Relaxed surfaces of Mo4AgSbB4 (I-42m)

Miller indices refer to the conventional cell with roughly a = 4.4 Å, c = 26.9 Å. A slab's termination, or an adsorbate's site, needn't be the most stable one. Unless it was free, the lattice is the bulk crystal's, which may come from another functional.

A (001) slab (2 Ag, 8 B, 8 Mo and 2 Sb atoms), relaxed in RPBE:
20
Lattice="4.3997 0 0 0 4.3997 0 0 0 25.5193" pbc="T T F"
Sb 2.2 2.2 7.278
Ag 0 0 7.381
Mo 2.2 0 9.402
Mo 0 2.2 9.402
B 0 0 10.12
B 2.2 2.2 10.122
B 1.103 1.103 11.104
B 3.297 3.297 11.104
Mo 3.304 1.096 11.884
Mo 1.096 3.304 11.884
Mo 1.096 1.096 13.636
Mo 3.304 3.304 13.636
B 3.297 1.103 14.416
B 1.103 3.297 14.416
B 0 0 15.399
B 2.2 2.2 15.397
Mo 2.2 0 16.117
Mo 0 2.2 16.117
Ag 0 0 18.138
Sb 2.2 2.2 18.242

A (001) slab with H added as an adsorbate (4 Ag, 16 B, 1 H, 16 Mo and 4 Sb atoms), relaxed in RPBE with the first 20 atoms held:
41
Lattice="4.3997 4.3997 0 -4.3997 4.3997 0 0 0 25.5193" pbc="T T F"
Sb -2.2 2.2 6.028
Sb 2.2 2.2 6.028
Ag 0 0 6.131
Ag 0 4.4 6.131
Mo 0 2.2 8.152
Mo -2.2 4.4 8.152
Mo 2.2 4.4 8.152
Mo 0 6.6 8.152
B 0 0 8.87
B -2.2 2.2 8.872
B 2.2 2.2 8.872
B 0 4.4 8.87
B 1.103 1.103 9.854
B -1.103 3.297 9.854
B 3.297 3.297 9.854
B 1.103 5.503 9.854
Mo -1.096 1.096 10.634
Mo -3.304 3.304 10.634
Mo 1.096 3.304 10.634
Mo -1.096 5.496 10.634
Mo 1.096 1.096 12.382
Mo -1.095 3.304 12.382
Mo 3.304 3.304 12.382
Mo 1.095 5.495 12.382
B -1.101 1.101 13.157
B -3.299 3.299 13.157
B 1.102 3.298 13.163
B -1.102 5.502 13.163
B 0 0 14.17
B -2.2 2.2 14.158
B 2.2 2.2 14.154
B 0 4.4 14.155
Mo -0.001 2.191 14.856
Mo -2.208 4.399 14.856
Mo 2.208 4.401 14.856
Mo 0.001 6.608 14.856
Sb -2.2 2.2 16.943
Sb 2.2 2.2 16.936
Ag 0 4.4 16.873
Ag 0 0 17.086
H 0 0 18.773

A (001) slab with H added as an adsorbate (4 Ag, 16 B, 1 H, 16 Mo and 4 Sb atoms), relaxed in RPBE with the first 20 atoms held:
41
Lattice="4.3997 4.3997 0 -4.3997 4.3997 0 0 0 25.5193" pbc="T T F"
Sb -2.2 2.2 6.028
Sb 2.2 2.2 6.028
Ag 0 0 6.131
Ag 0 4.4 6.131
Mo 0 2.2 8.152
Mo -2.2 4.4 8.152
Mo 2.2 4.4 8.152
Mo 0 6.6 8.152
B 0 0 8.87
B -2.2 2.2 8.872
B 2.2 2.2 8.872
B 0 4.4 8.87
B 1.103 1.103 9.854
B -1.103 3.297 9.854
B 3.297 3.297 9.854
B 1.103 5.503 9.854
Mo -1.096 1.096 10.634
Mo -3.304 3.304 10.634
Mo 1.096 3.304 10.634
Mo -1.096 5.496 10.634
Mo -1.096 3.302 12.387
Mo -3.302 5.495 12.384
Mo 1.097 5.496 12.387
Mo -1.095 7.702 12.384
B -1.106 1.106 13.172
B -3.299 3.299 13.154
B 1.098 3.301 13.171
B -1.103 5.503 13.163
B 2.187 2.213 14.141
B -0.003 0.003 14.153
B -2.213 2.213 14.176
B 0.002 4.398 14.163
Mo -2.209 4.418 14.841
Mo -0.018 6.608 14.841
Mo -0.014 2.184 14.878
Mo 2.215 4.414 14.878
Ag 0.018 4.381 16.874
Sb -2.168 6.568 16.918
Sb -1.881 1.881 17.138
Ag -4.128 4.128 17.073
H -0.696 0.696 18.329

A (001) slab with H added as an adsorbate (4 Ag, 16 B, 1 H, 16 Mo and 4 Sb atoms), relaxed in RPBE with the first 20 atoms held:
41
Lattice="4.3997 4.3997 0 -4.3997 4.3997 0 0 0 25.5193" pbc="T T F"
Sb -2.2 2.2 6.028
Sb 2.2 2.2 6.028
Ag 0 0 6.131
Ag 0 4.4 6.131
Mo 0 2.2 8.152
Mo -2.2 4.4 8.152
Mo 2.2 4.4 8.152
Mo 0 6.6 8.152
B 0 0 8.87
B -2.2 2.2 8.872
B 2.2 2.2 8.872
B 0 4.4 8.87
B 1.103 1.103 9.854
B -1.103 3.297 9.854
B 3.297 3.297 9.854
B 1.103 5.503 9.854
Mo -1.096 1.096 10.634
Mo -3.304 3.304 10.634
Mo 1.096 3.304 10.634
Mo -1.096 5.496 10.634
Mo 1.095 1.098 12.391
Mo -1.095 3.302 12.391
Mo 3.302 3.307 12.383
Mo 1.098 5.492 12.383
B -1.101 1.103 13.179
B -3.295 3.301 13.158
B 1.101 3.297 13.179
B -1.105 5.499 13.158
B 0.002 0.002 14.15
B -0.002 4.398 14.15
B -2.198 6.601 14.142
B 2.198 6.598 14.142
Mo 0 2.2 14.902
Mo -2.2 4.4 14.88
Mo 2.2 4.4 14.874
Mo 0 6.6 14.85
H 0 2.2 16.714
Ag 0.011 4.4 16.899
Ag 4.389 4.399 16.899
Sb -2 6.595 17.008
Sb 2 6.604 17.008
